Relaxed structures: Im-3m Ta(110) on P-3m1 MgCl2(0001)

9 cells of Ta(110) on 6 of MgCl2(0001), with [3-3-1] along [11-20]; the film is strained by +2.1% and −3.7% in the plane and +1.4% along its normal. The learned potential PET-MAD placed the film on the substrate, for up to three pairs of terminations. DFT then relaxed up to 6 Å on each side of the interface, with the rest of the substrate held and the rest of the film rigid, and the same atoms of each slab alone.

The interface (Cl48Mg24Ta45), relaxed in r2SCAN+rVV10:
117
Lattice="-7.2295 0 0 1.8074 -9.3914 0 0 0 46.08" pbc="T T F"
Cl -3.618 -8.352 6.702
Cl -0.004 -8.352 6.702
Cl -5.426 -5.221 6.702
Cl -1.811 -5.221 6.702
Cl -3.618 -2.091 6.702
Cl -0.004 -2.091 6.702
Mg -3.621 -6.266 8.08
Mg -0.007 -6.266 8.08
Mg -5.429 -3.135 8.08
Mg -1.814 -3.135 8.08
Mg -3.621 -0.005 8.08
Mg -0.006 -0.005 8.08
Cl -5.427 -7.309 9.445
Cl -1.812 -7.309 9.445
Cl -3.62 -4.178 9.445
Cl -0.005 -4.178 9.445
Cl -5.427 -1.048 9.445
Cl -1.812 -1.048 9.445
Cl -3.615 -8.348 12.538
Cl 0 -8.348 12.538
Cl -5.422 -5.218 12.538
Cl -1.807 -5.218 12.538
Cl -3.615 -2.087 12.538
Cl 0 -2.087 12.538
Mg -3.615 -6.261 13.904
Mg 0 -6.261 13.904
Mg -5.422 -3.131 13.904
Mg -1.807 -3.131 13.904
Mg -3.615 0 13.904
Mg 0 0 13.904
Cl -5.422 -7.304 15.27
Cl -1.807 -7.304 15.27
Cl -3.615 -4.174 15.27
Cl 0 -4.174 15.27
Cl -5.422 -1.044 15.27
Cl -1.807 -1.044 15.27
Cl -3.615 -8.348 18.383
Cl 0 -8.348 18.383
Cl -5.422 -5.218 18.383
Cl -1.807 -5.218 18.383
Cl -3.615 -2.087 18.383
Cl 0 -2.087 18.383
Mg -3.615 -6.261 19.749
Mg 0 -6.261 19.749
Mg -5.422 -3.131 19.749
Mg -1.807 -3.131 19.749
Mg -3.615 0 19.749
Mg 0 0 19.749
Cl -5.422 -7.304 21.115
Cl -1.807 -7.304 21.115
Cl -3.615 -4.174 21.115
Cl 0 -4.174 21.115
Cl -5.422 -1.044 21.115
Cl -1.807 -1.044 21.115
Cl -3.611 -8.347 24.222
Cl -0.003 -8.348 24.233
Cl -5.415 -5.218 24.226
Cl -1.808 -5.222 24.227
Cl -3.614 -2.091 24.223
Cl 0.002 -2.088 24.227
Mg -5.42 -9.39 25.595
Mg -3.612 -6.264 25.601
Mg 0.002 -6.259 25.598
Mg -5.418 -3.132 25.597
Mg -1.805 -3.133 25.596
Mg -3.617 -0.003 25.598
Cl -5.425 -7.303 26.969
Cl -1.804 -7.309 26.975
Cl -3.608 -4.175 26.97
Cl 0.006 -4.177 26.968
Cl -5.426 -1.041 26.969
Cl -1.806 -1.046 26.964
Ta -2.005 -7.327 30.738
Ta -2.615 -4.205 30.747
Ta 0.609 -8.372 30.756
Ta -4.62 -6.295 30.753
Ta -0.002 -5.235 30.75
Ta -5.224 -3.15 30.758
Ta -0.598 -2.117 30.756
Ta -3.206 -1.066 30.754
Ta -5.818 -0.03 30.751
Ta -1.704 -8.893 33.007
Ta -4.314 -7.853 33.01
Ta 0.303 -6.808 33.008
Ta -2.308 -5.767 33.006
Ta -4.918 -4.723 33.008
Ta -0.3 -3.679 33.012
Ta -2.909 -2.636 33.009
Ta -5.519 -1.59 33.012
Ta -0.9 -0.548 33.01
Ta 0.605 -8.374 35.35
Ta -2.005 -7.331 35.35
Ta -4.616 -6.287 35.35
Ta 0.003 -5.244 35.35
Ta -2.608 -4.2 35.35
Ta -5.218 -3.157 35.35
Ta -0.599 -2.113 35.35
Ta -3.21 -1.07 35.35
Ta -5.821 -0.026 35.35
Ta -1.702 -8.898 37.733
Ta -4.313 -7.854 37.733
Ta 0.306 -6.811 37.733
Ta -2.305 -5.767 37.733
Ta -4.915 -4.723 37.733
Ta -0.297 -3.68 37.733
Ta -2.907 -2.636 37.733
Ta -5.518 -1.593 37.733
Ta -0.899 -0.549 37.733
Ta 0.614 -8.377 39.978
Ta -1.997 -7.334 39.978
Ta -4.608 -6.291 39.978
Ta 0.011 -5.247 39.978
Ta -2.599 -4.204 39.978
Ta -5.21 -3.16 39.978
Ta -0.591 -2.116 39.978
Ta -3.202 -1.073 39.978
Ta -5.813 -0.029 39.978

The strained slab of Im-3m Ta(110) alone (Ta45), relaxed in r2SCAN+rVV10:
45
Lattice="-7.2295 0 0 1.8074 -9.3914 0 0 0 22.4" pbc="T T F"
Ta 0.595 -8.368 6.593
Ta -2.016 -7.326 6.593
Ta -4.626 -6.282 6.593
Ta -0.008 -5.239 6.593
Ta -2.619 -4.195 6.593
Ta -5.229 -3.151 6.593
Ta -0.61 -2.109 6.593
Ta -3.221 -1.065 6.593
Ta -5.832 -0.021 6.593
Ta -1.713 -8.89 8.852
Ta -4.324 -7.847 8.852
Ta 0.296 -6.804 8.852
Ta -2.315 -5.76 8.852
Ta -4.926 -4.716 8.852
Ta -0.307 -3.673 8.852
Ta -2.918 -2.63 8.852
Ta -5.529 -1.586 8.852
Ta -0.91 -0.543 8.852
Ta 0.596 -8.369 11.201
Ta -2.015 -7.326 11.201
Ta -4.626 -6.282 11.201
Ta -0.007 -5.239 11.201
Ta -2.618 -4.195 11.201
Ta -5.228 -3.152 11.201
Ta -0.609 -2.108 11.201
Ta -3.22 -1.065 11.201
Ta -5.831 -0.021 11.201
Ta -1.712 -8.892 13.584
Ta -4.323 -7.849 13.584
Ta 0.296 -6.805 13.584
Ta -2.315 -5.762 13.584
Ta -4.925 -4.718 13.584
Ta -0.306 -3.675 13.584
Ta -2.917 -2.631 13.584
Ta -5.528 -1.588 13.584
Ta -0.909 -0.544 13.584
Ta 0.604 -8.372 15.829
Ta -2.007 -7.329 15.829
Ta -4.618 -6.285 15.829
Ta 0.001 -5.242 15.829
Ta -2.609 -4.198 15.829
Ta -5.22 -3.155 15.829
Ta -0.601 -2.111 15.829
Ta -3.212 -1.068 15.829
Ta -5.822 -0.024 15.829
